Relaxed point defects in Hf3N (R-3c)

Each is one defect in a periodic cell, named by the atoms that it adds and removes. Nearby atoms may have rearranged, and its site needn't be the most stable one. Unless it was free, the lattice is the bulk crystal's, which may come from another functional.

O in place of one N atom (Hf36N11O), relaxed in r2SCAN:
48
Lattice="2.7805 8.0267 -5.1782 8.3416 1.6053 5.1782 8.3416 -1.6053 -5.1782" pbc="T T T"
Hf 9.285 6.365 -9.052
Hf 10.259 1.605 -6.466
Hf 7.385 3.272 -6.475
Hf 10.167 4.76 -6.478
Hf 7.483 6.427 -6.47
Hf 13.047 6.427 -6.477
N 5.567 3.213 -5.177
N 11.127 3.216 -5.177
Hf 9.219 0.022 -3.87
Hf 6.53 1.657 -3.891
Hf 12.086 1.665 -3.88
Hf 3.748 3.155 -3.879
Hf 9.31 3.158 -3.883
Hf 14.869 3.155 -3.885
Hf 6.429 4.815 -3.882
Hf 11.988 4.824 -3.881
Hf 3.758 6.464 -3.871
Hf 9.306 6.483 -3.883
Hf 14.86 6.482 -3.882
Hf 6.519 7.976 -3.887
Hf 12.086 7.974 -3.874
N 2.794 1.61 -2.585
N 8.349 1.613 -2.59
N 13.904 1.612 -2.586
N 5.57 6.419 -2.589
N 11.124 6.419 -2.584
N 16.681 6.424 -2.591
Hf 1.848 0.063 -1.303
Hf 7.387 0.058 -1.299
Hf 12.955 0.055 -1.287
Hf 10.168 1.55 -1.291
Hf 4.614 1.551 -1.292
Hf 15.717 1.568 -1.304
Hf 7.485 3.208 -1.293
Hf 13.045 3.217 -1.293
Hf 4.604 4.877 -1.289
Hf 10.163 4.875 -1.291
Hf 7.387 6.366 -1.294
Hf 12.945 6.375 -1.284
Hf 10.257 8.011 -1.303
O 0.007 0.004 0.002
N 5.57 0.002 0.002
N 11.122 0.004 0.002
N 8.346 4.816 0.004
Hf 6.426 1.605 1.302
Hf 11.99 1.606 1.296
Hf 9.307 3.274 1.304
Hf 9.216 6.429 1.29

Cu in place of one Hf atom (CuHf35N12), relaxed in r2SCAN:
48
Lattice="2.7805 8.0267 -5.1782 8.3416 1.6053 5.1782 8.3416 -1.6053 -5.1782" pbc="T T T"
Hf 10.301 1.635 -6.474
Hf 7.386 3.274 -6.466
Hf 10.157 4.805 -6.488
Hf 7.485 6.424 -6.473
Cu 12.801 6.428 -6.466
N 5.561 3.221 -5.168
N 11.157 3.282 -5.2
N 8.342 8.028 -5.172
N 13.93 7.984 -5.188
N 19.451 8.019 -5.171
Hf 9.218 0.002 -3.925
Hf 6.535 1.658 -3.866
Hf 12.102 1.68 -3.898
Hf 14.881 3.149 -3.877
Hf 3.756 3.169 -3.864
Hf 9.317 3.15 -3.888
Hf 6.454 4.787 -3.875
Hf 9.284 6.479 -3.868
Hf 14.836 6.464 -3.885
Hf 12.106 7.934 -3.93
Hf 6.498 7.986 -3.879
Hf 17.626 7.974 -3.895
Hf 11.982 4.835 -3.849
Hf 3.766 6.527 -3.831
N 8.383 1.546 -2.576
N 2.779 1.602 -2.585
N 13.911 1.595 -2.578
N 11.109 6.441 -2.59
N 16.68 6.421 -2.595
N 5.592 6.466 -2.576
Hf 7.384 0.012 -1.28
Hf 1.833 0.057 -1.269
Hf 12.923 0.071 -1.304
Hf 10.204 1.505 -1.304
Hf 4.616 1.551 -1.295
Hf 15.724 1.559 -1.285
Hf 7.515 3.185 -1.286
Hf 13.05 3.215 -1.298
Hf 4.646 4.926 -1.282
Hf 10.171 4.861 -1.302
Hf 7.37 6.35 -1.283
Hf 12.952 6.375 -1.311
Hf 10.282 8.03 -1.292
N 8.357 4.825 -0.006
Hf 6.435 1.601 1.29
Hf 12 1.635 1.302
Hf 9.317 3.265 1.281
Hf 9.216 6.423 1.3

Cu in place of one N atom (CuHf36N11), relaxed in r2SCAN:
48
Lattice="2.7805 8.0267 -5.1782 8.3416 1.6053 5.1782 8.3416 -1.6053 -5.1782" pbc="T T T"
Hf 10.289 1.579 -6.452
Hf 10.16 4.75 -6.466
Hf 7.526 6.428 -6.456
Hf 13.036 6.414 -6.458
N 5.575 3.209 -5.174
N 11.131 3.25 -5.185
Hf 6.569 1.663 -3.904
Hf 12.084 1.718 -3.892
Hf 3.776 3.116 -3.874
Hf 9.318 3.191 -3.882
Hf 14.837 3.19 -3.908
Hf 6.426 4.795 -3.887
Hf 11.978 4.839 -3.869
Hf 9.296 6.471 -3.885
Hf 14.831 6.507 -3.883
Hf 6.508 7.923 -3.91
Hf 12.065 7.971 -3.882
Hf 3.711 6.199 -3.754
Hf 17.491 8.004 -3.833
Hf 9.469 0.183 -3.702
N 2.788 1.607 -2.594
N 8.341 1.634 -2.57
N 13.862 1.619 -2.607
N 5.555 6.418 -2.591
N 11.118 6.43 -2.577
N 16.668 6.404 -2.587
Hf 15.664 1.73 -1.417
Hf 10.078 7.95 -1.363
Hf 7.418 0.052 -1.289
Hf 12.898 0.085 -1.332
Hf 4.638 1.53 -1.298
Hf 7.476 3.219 -1.305
Hf 13.031 3.241 -1.287
Hf 4.616 4.844 -1.268
Hf 10.146 4.883 -1.264
Hf 15.699 4.885 -1.301
Hf 7.37 6.354 -1.296
Hf 12.906 6.353 -1.273
Hf 10.173 1.603 -1.245
N 5.604 0 0.004
N 11.086 0.016 -0.005
Cu 0.197 0.091 0.026
N 8.32 4.799 0.011
Hf 12.024 1.603 1.241
Hf 6.412 1.617 1.279
Hf 9.286 3.257 1.299
Hf 9.145 6.41 1.32
Hf 10.44 1.507 3.71

Y in place of one Hf atom (Hf35N12Y), relaxed in r2SCAN:
48
Lattice="2.7805 8.0267 -5.1782 8.3416 1.6053 5.1782 8.3416 -1.6053 -5.1782" pbc="T T T"
Hf 9.332 6.364 -9.046
N 8.346 4.821 -7.766
Hf 10.265 1.606 -6.464
Hf 10.136 4.714 -6.465
Hf 7.475 6.422 -6.47
Y 12.973 6.425 -6.472
N 11.139 3.213 -5.174
N 8.347 8.026 -5.175
Hf 9.195 0.028 -3.928
Hf 12.069 1.638 -3.873
Hf 6.522 1.666 -3.883
Hf 3.749 3.152 -3.888
Hf 9.299 3.16 -3.881
Hf 14.85 3.17 -3.891
Hf 6.455 4.792 -3.914
Hf 3.751 6.45 -3.902
Hf 9.333 6.486 -3.895
Hf 14.881 6.502 -3.865
Hf 6.541 7.95 -3.9
Hf 12.093 8.002 -3.861
Hf 11.975 4.792 -3.832
N 2.778 1.615 -2.579
N 8.357 1.61 -2.586
N 13.907 1.601 -2.589
N 5.6 6.363 -2.636
N 11.128 6.437 -2.581
Hf 1.823 0.063 -1.285
Hf 7.356 0.107 -1.298
Hf 12.953 0.084 -1.272
Hf 15.722 1.549 -1.295
Hf 4.603 1.563 -1.287
Hf 10.179 1.597 -1.272
Hf 7.495 3.216 -1.286
Hf 13.049 3.212 -1.306
Hf 4.614 4.834 -1.31
Hf 10.162 4.882 -1.288
Hf 15.727 4.858 -1.304
Hf 7.39 6.343 -1.313
Hf 12.949 6.365 -1.301
Hf 10.254 8.031 -1.293
N 8.34 4.828 0.004
N 13.904 4.81 -0.009
N 11.127 9.624 -0.005
N 11.161 0.064 0.05
Hf 6.424 1.612 1.295
Hf 12.016 1.636 1.33
Hf 9.306 3.285 1.302
Hf 9.206 6.424 1.293

Y in place of one N atom (Hf36N11Y), relaxed in r2SCAN:
48
Lattice="2.7805 8.0267 -5.1782 8.3416 1.6053 5.1782 8.3416 -1.6053 -5.1782" pbc="T T T"
Hf 8.956 6.503 -8.874
Hf 10.16 4.747 -6.499
Hf 13.052 6.418 -6.48
Hf 10.295 1.558 -6.446
Hf 7.497 6.432 -6.424
N 5.561 3.211 -5.178
N 11.133 3.256 -5.193
N 8.408 8.022 -5.173
Hf 6.617 1.627 -3.951
Hf 12.09 1.717 -3.886
Hf 3.799 3.11 -3.87
Hf 9.325 3.198 -3.904
Hf 14.839 3.191 -3.935
Hf 6.448 4.762 -3.886
Hf 11.979 4.841 -3.876
Hf 9.29 6.438 -3.922
Hf 14.779 6.496 -3.879
Hf 6.504 7.92 -3.904
Hf 12.042 7.97 -3.855
Hf 9.532 0.217 -3.682
Hf 3.782 6.104 -3.664
N 2.835 1.641 -2.598
N 13.848 1.626 -2.612
N 8.349 1.652 -2.577
N 5.616 6.4 -2.566
N 11.114 6.375 -2.601
N 16.629 6.386 -2.581
Hf 15.682 1.923 -1.515
Hf 9.932 7.81 -1.496
Hf 7.421 0.057 -1.323
Hf 12.96 0.107 -1.274
Hf 4.685 1.531 -1.299
Hf 10.174 1.589 -1.256
Hf 7.485 3.186 -1.302
Hf 13.016 3.265 -1.292
Hf 10.139 4.829 -1.274
Hf 15.665 4.916 -1.309
Hf 7.374 6.31 -1.293
Hf 4.624 4.836 -1.243
Hf 12.847 6.4 -1.227
Y 0 0 0
N 11.056 0.004 -0.005
N 8.331 4.771 0.014
Hf 11.967 1.595 1.246
Hf 6.411 1.608 1.301
Hf 9.303 3.279 1.321
Hf 9.169 6.469 1.268
Hf 10.507 1.524 3.696

P in place of one Hf atom (Hf35N12P), relaxed in r2SCAN:
48
Lattice="2.7805 8.0267 -5.1782 8.3416 1.6053 5.1782 8.3416 -1.6053 -5.1782" pbc="T T T"
Hf 10.29 1.625 -6.466
Hf 10.09 4.71 -6.53
Hf 7.449 6.415 -6.511
P 11.789 6.411 -5.778
N 5.579 3.215 -5.186
N 11.153 3.229 -5.194
N 8.357 8.013 -5.199
Hf 9.212 -0.001 -3.971
Hf 9.384 6.472 -3.951
Hf 12.094 1.642 -3.881
Hf 6.555 1.671 -3.914
Hf 9.332 3.138 -3.875
Hf 14.882 3.123 -3.922
Hf 3.774 3.199 -3.873
Hf 6.501 4.779 -3.905
Hf 14.83 6.479 -3.928
Hf 6.544 7.964 -3.897
Hf 17.644 7.961 -3.922
Hf 12.036 4.793 -3.836
Hf 3.796 6.52 -3.844
Hf 12.146 8.03 -3.827
N 8.399 1.522 -2.599
N 13.929 1.59 -2.601
N 2.804 1.653 -2.58
N 5.636 6.412 -2.642
N 11.157 6.428 -2.582
N 16.653 6.41 -2.65
Hf 7.3 0.067 -1.371
Hf 1.854 0.078 -1.273
Hf 12.965 0.076 -1.304
Hf 10.207 1.445 -1.288
Hf 15.747 1.549 -1.314
Hf 4.622 1.588 -1.284
Hf 7.53 3.172 -1.306
Hf 13.068 3.204 -1.313
Hf 10.199 4.846 -1.329
Hf 15.706 4.86 -1.345
Hf 4.641 4.984 -1.29
Hf 7.403 6.32 -1.338
Hf 12.97 6.371 -1.288
Hf 10.284 8.021 -1.317
N 8.367 4.799 -0.039
N 11.123 9.6 -0.02
N 11.285 0.114 0.057
Hf 9.197 6.406 1.242
Hf 6.444 1.591 1.288
Hf 12.065 1.677 1.344
Hf 9.36 3.284 1.277

P in place of one N atom (Hf36N11P), relaxed in r2SCAN:
48
Lattice="2.7805 8.0267 -5.1782 8.3416 1.6053 5.1782 8.3416 -1.6053 -5.1782" pbc="T T T"
Hf 9.146 6.441 -8.922
Hf 10.299 1.602 -6.482
Hf 10.162 4.75 -6.46
Hf 13.047 6.414 -6.452
Hf 7.465 6.42 -6.442
N 5.561 3.211 -5.178
N 11.13 3.218 -5.183
N 8.362 8.015 -5.173
Hf 6.553 1.68 -3.895
Hf 12.076 1.671 -3.887
Hf 3.764 3.146 -3.881
Hf 9.311 3.158 -3.892
Hf 14.841 3.184 -3.916
Hf 6.432 4.802 -3.89
Hf 11.986 4.813 -3.88
Hf 9.294 6.446 -3.908
Hf 14.845 6.497 -3.884
Hf 6.542 7.938 -3.872
Hf 12.077 7.964 -3.894
Hf 9.36 0.09 -3.733
Hf 3.749 6.299 -3.732
N 2.802 1.624 -2.609
N 8.335 1.627 -2.569
N 13.876 1.616 -2.611
N 5.588 6.411 -2.567
N 11.129 6.4 -2.609
N 16.662 6.403 -2.57
Hf 15.715 1.728 -1.446
Hf 10.104 7.936 -1.445
Hf 7.387 0.062 -1.284
Hf 12.922 0.089 -1.307
Hf 4.619 1.53 -1.295
Hf 10.17 1.581 -1.27
Hf 7.478 3.214 -1.298
Hf 13.031 3.225 -1.288
Hf 4.623 4.843 -1.262
Hf 10.153 4.869 -1.286
Hf 15.7 4.881 -1.298
Hf 12.911 6.346 -1.283
Hf 7.388 6.356 -1.291
P 0 0 0
N 11.102 0.011 -0.005
N 8.334 4.808 0.005
Hf 6.416 1.612 1.274
Hf 11.999 1.607 1.264
Hf 9.302 3.276 1.282
Hf 9.165 6.425 1.304
Hf 10.318 1.586 3.744

Li in place of one Hf atom (Hf35LiN12), relaxed in r2SCAN:
48
Lattice="2.7805 8.0267 -5.1782 8.3416 1.6053 5.1782 8.3416 -1.6053 -5.1782" pbc="T T T"
Hf 10.295 1.634 -6.47
Hf 7.38 3.265 -6.468
Hf 10.134 4.784 -6.48
Hf 7.477 6.423 -6.472
Li 13.071 6.424 -6.472
N 5.557 3.222 -5.167
N 11.167 3.291 -5.198
N 8.338 8.026 -5.173
N 13.91 7.985 -5.192
N 19.449 8.018 -5.178
Hf 9.208 0.023 -3.96
Hf 6.526 1.664 -3.865
Hf 12.086 1.663 -3.897
Hf 3.745 3.164 -3.868
Hf 9.307 3.155 -3.886
Hf 14.863 3.159 -3.878
Hf 6.452 4.79 -3.872
Hf 9.298 6.483 -3.874
Hf 14.845 6.474 -3.873
Hf 12.105 7.942 -3.921
Hf 6.507 7.975 -3.89
Hf 17.638 7.973 -3.888
Hf 11.973 4.813 -3.814
Hf 3.764 6.516 -3.845
N 8.391 1.541 -2.576
N 13.902 1.59 -2.581
N 11.109 6.444 -2.582
N 16.676 6.422 -2.592
N 5.568 6.467 -2.573
Hf 7.361 0.034 -1.287
Hf 1.827 0.058 -1.272
Hf 12.923 0.082 -1.289
Hf 10.206 1.535 -1.284
Hf 4.607 1.555 -1.298
Hf 15.714 1.558 -1.29
Hf 7.51 3.19 -1.287
Hf 13.043 3.212 -1.299
Hf 4.647 4.89 -1.301
Hf 10.16 4.868 -1.294
Hf 7.366 6.338 -1.298
Hf 12.948 6.374 -1.307
Hf 10.27 8.032 -1.292
N 8.345 4.829 -0.003
Hf 6.429 1.604 1.289
Hf 11.998 1.632 1.302
Hf 9.305 3.269 1.284
Hf 9.209 6.424 1.299
N 11.112 3.205 2.591

Li in place of one N atom (Hf36LiN11), relaxed in r2SCAN:
48
Lattice="2.7805 8.0267 -5.1782 8.3416 1.6053 5.1782 8.3416 -1.6053 -5.1782" pbc="T T T"
Li 11.125 6.434 -8.817
Hf 10.282 1.651 -6.533
Hf 10.165 4.795 -6.53
Hf 7.45 6.412 -6.478
Hf 13.038 6.411 -6.547
N 11.161 3.294 -5.242
Hf 9.514 0.294 -3.95
Hf 6.589 1.636 -3.91
Hf 12.119 1.739 -3.937
Hf 9.343 3.238 -3.922
Hf 14.884 3.159 -3.895
Hf 6.478 4.755 -3.921
Hf 11.987 4.852 -3.899
Hf 3.835 6.074 -3.94
Hf 9.312 6.506 -3.906
Hf 14.781 6.463 -3.93
Hf 6.511 7.926 -3.917
Hf 12.039 7.979 -3.927
Hf 17.246 8.081 -3.95
N 8.378 1.649 -2.618
N 13.928 1.582 -2.609
N 5.591 6.38 -2.628
N 16.638 6.431 -2.622
N 11.132 6.457 -2.592
Hf 12.911 0.043 -1.36
Hf 1.848 0.046 -1.267
Hf 7.385 0.073 -1.339
Hf 4.586 1.525 -1.322
Hf 10.175 1.594 -1.309
Hf 15.729 1.575 -1.285
Hf 7.505 3.218 -1.312
Hf 13.079 3.182 -1.306
Hf 4.641 4.852 -1.314
Hf 10.182 4.911 -1.283
Hf 15.744 4.864 -1.339
Hf 12.965 6.347 -1.314
Hf 7.389 6.36 -1.327
Hf 10.221 8.014 -1.277
N 11.047 -0.012 -0.065
N 5.565 -0.007 -0.032
N 8.351 4.828 -0.009
N 13.953 4.755 -0.031
Hf 6.42 1.616 1.241
Hf 11.905 1.572 1.261
Hf 9.301 3.274 1.271
Hf 12.145 4.683 1.257
Hf 9.179 6.466 1.271
N 11.093 3.2 2.582

Zr in place of one Hf atom (Hf35N12Zr), relaxed in r2SCAN:
48
Lattice="2.7805 8.0267 -5.1782 8.3416 1.6053 5.1782 8.3416 -1.6053 -5.1782" pbc="T T T"
Hf 9.313 6.365 -9.057
N 8.346 4.819 -7.766
Hf 10.264 1.607 -6.469
Hf 7.386 3.267 -6.474
Hf 10.161 4.752 -6.469
Hf 7.483 6.424 -6.471
Zr 13.035 6.424 -6.471
N 5.565 3.21 -5.179
N 11.128 3.212 -5.175
Hf 9.206 0.009 -3.888
Hf 6.524 1.665 -3.882
Hf 12.082 1.658 -3.88
Hf 3.746 3.156 -3.884
Hf 9.305 3.156 -3.881
Hf 14.863 3.16 -3.885
Hf 6.434 4.813 -3.889
Hf 11.987 4.813 -3.874
Hf 3.747 6.476 -3.886
Hf 9.313 6.483 -3.885
Hf 14.872 6.488 -3.879
Hf 6.531 7.965 -3.885
Hf 12.09 7.978 -3.877
N 2.785 1.612 -2.586
N 8.346 1.609 -2.587
N 13.907 1.608 -2.587
N 5.575 6.407 -2.601
N 11.129 6.426 -2.586
Hf 1.825 0.061 -1.293
Hf 7.38 0.069 -1.293
Hf 12.949 0.062 -1.289
Hf 4.606 1.554 -1.291
Hf 10.169 1.556 -1.289
Hf 15.726 1.55 -1.293
Hf 7.485 3.213 -1.291
Hf 13.046 3.214 -1.296
Hf 4.606 4.872 -1.295
Hf 10.165 4.878 -1.293
Hf 7.387 6.365 -1.296
Hf 12.948 6.367 -1.292
Hf 10.264 8.03 -1.293
N 0.007 0.002 0.001
N 5.566 0.003 0.002
N 11.136 0.019 0.016
N 8.345 4.82 0.002
Hf 6.427 1.61 1.297
Hf 11.995 1.615 1.304
Hf 9.306 3.275 1.298
Hf 9.208 6.425 1.294

Zr in place of one N atom (Hf36N11Zr), relaxed in r2SCAN:
48
Lattice="2.7805 8.0267 -5.1782 8.3416 1.6053 5.1782 8.3416 -1.6053 -5.1782" pbc="T T T"
Zr 11.13 6.408 -9.38
Hf 10.309 1.685 -6.555
Hf 10.16 4.825 -6.55
Hf 13.009 6.388 -6.568
Hf 7.415 6.409 -6.429
N 5.617 3.155 -5.192
N 11.147 3.307 -5.229
N 8.353 8.018 -5.2
N 13.819 7.992 -5.235
Hf 6.657 1.624 -3.943
Hf 12.139 1.776 -3.923
Hf 3.842 3.028 -3.899
Hf 14.888 3.17 -3.903
Hf 9.347 3.279 -3.902
Hf 6.511 4.727 -3.896
Hf 11.982 4.857 -3.88
Hf 14.739 6.441 -3.911
Hf 9.315 6.507 -3.907
Hf 6.489 7.894 -3.924
Hf 12.033 7.977 -3.931
Hf 9.664 0.39 -3.817
Hf 3.851 5.877 -3.786
Hf 17.081 8.153 -3.828
N 13.913 1.588 -2.615
N 8.387 1.676 -2.587
N 5.621 6.355 -2.596
N 16.603 6.424 -2.596
N 11.135 6.464 -2.587
Hf 7.406 0.059 -1.359
Hf 12.864 0.052 -1.391
Hf 15.731 1.611 -1.362
Hf 1.882 0.05 -1.313
Hf 4.601 1.505 -1.313
Hf 10.184 1.631 -1.263
Hf 7.511 3.222 -1.295
Hf 13.083 3.176 -1.289
Hf 10.182 4.918 -1.274
Hf 15.737 4.861 -1.333
Hf 12.951 6.33 -1.306
Hf 7.396 6.354 -1.316
Hf 10.153 8.003 -1.343
Hf 4.669 4.828 -1.248
N 8.366 4.835 0.008
Hf 6.424 1.613 1.236
Hf 11.86 1.567 1.263
Hf 9.293 3.29 1.28
Hf 9.163 6.51 1.256
N 11.108 3.211 2.586

Fe in place of one Hf atom (FeHf35N12, net moment 1.8 μB), relaxed in r2SCAN:
48
Lattice="2.7805 8.0267 -5.1782 8.3416 1.6053 5.1782 8.3416 -1.6053 -5.1782" pbc="T T T"
Hf 10.28 1.623 -6.474
Hf 7.373 3.279 -6.454
Hf 10.147 4.805 -6.486
Hf 7.472 6.421 -6.473
Fe 13.203 6.42 -6.47
N 5.552 3.225 -5.16
N 11.143 3.274 -5.2
N 13.888 7.943 -5.227
N 19.442 8.021 -5.174
Hf 9.209 -0.004 -3.915
Hf 6.523 1.664 -3.865
Hf 12.101 1.686 -3.905
Hf 14.88 3.141 -3.874
Hf 3.739 3.158 -3.867
Hf 9.31 3.15 -3.891
Hf 11.98 4.835 -3.866
Hf 9.271 6.473 -3.87
Hf 14.837 6.45 -3.892
Hf 12.084 7.922 -3.937
Hf 6.495 7.995 -3.873
Hf 17.613 7.975 -3.896
Hf 6.414 4.819 -3.849
Hf 3.741 6.53 -3.833
N 8.371 1.549 -2.579
N 13.902 1.603 -2.583
N 11.103 6.432 -2.591
N 16.669 6.418 -2.59
N 5.544 6.505 -2.54
Hf 7.372 0.009 -1.283
Hf 1.819 0.054 -1.283
Hf 12.919 0.052 -1.326
Hf 4.6 1.542 -1.308
Hf 10.186 1.518 -1.313
Hf 15.715 1.555 -1.289
Hf 7.495 3.191 -1.295
Hf 13.036 3.213 -1.294
Hf 4.628 4.9 -1.28
Hf 10.16 4.863 -1.3
Hf 7.362 6.366 -1.266
Hf 12.938 6.371 -1.299
Hf 10.267 8.027 -1.295
N 5.547 0 0
N 8.35 4.815 -0.006
Hf 6.423 1.599 1.289
Hf 11.968 1.596 1.272
Hf 9.304 3.255 1.276
Hf 9.204 6.422 1.301
N 11.11 3.194 2.581

Fe in place of one N atom (FeHf36N11), relaxed in r2SCAN:
48
Lattice="2.7805 8.0267 -5.1782 8.3416 1.6053 5.1782 8.3416 -1.6053 -5.1782" pbc="T T T"
N 8.354 4.804 -7.763
Hf 10.308 1.606 -6.476
Hf 7.5 6.421 -6.452
Hf 10.166 4.76 -6.446
Hf 13.052 6.405 -6.443
N 5.561 3.211 -5.178
N 11.143 3.231 -5.182
N 8.367 8.019 -5.171
Hf 6.546 1.673 -3.901
Hf 12.088 1.689 -3.883
Hf 3.768 3.13 -3.877
Hf 9.312 3.16 -3.897
Hf 14.842 3.178 -3.897
Hf 6.435 4.805 -3.893
Hf 11.986 4.815 -3.863
Hf 9.302 6.459 -3.894
Hf 14.846 6.499 -3.88
Hf 6.547 7.932 -3.879
Hf 12.067 7.958 -3.907
Hf 9.39 0.091 -3.81
Hf 3.733 6.278 -3.797
Hf 17.473 8.068 -3.814
N 8.332 1.6 -2.594
N 13.896 1.595 -2.592
N 5.567 6.432 -2.586
N 11.132 6.427 -2.584
Hf 1.991 -0.041 -1.364
Hf 15.731 1.749 -1.381
Hf 10.074 7.935 -1.369
Hf 7.396 0.069 -1.271
Hf 12.917 0.095 -1.299
Hf 4.617 1.528 -1.299
Hf 10.162 1.568 -1.284
Hf 7.478 3.212 -1.316
Hf 13.029 3.222 -1.285
Hf 4.622 4.849 -1.281
Hf 10.152 4.867 -1.281
Hf 15.696 4.897 -1.301
Hf 7.376 6.337 -1.295
Hf 12.918 6.354 -1.278
Fe 0 0 0
N 11.096 0.007 -0.007
N 8.321 4.796 0.004
Hf 6.412 1.622 1.265
Hf 11.964 1.606 1.274
Hf 9.298 3.267 1.268
Hf 9.156 6.421 1.298
N 11.109 3.223 2.584
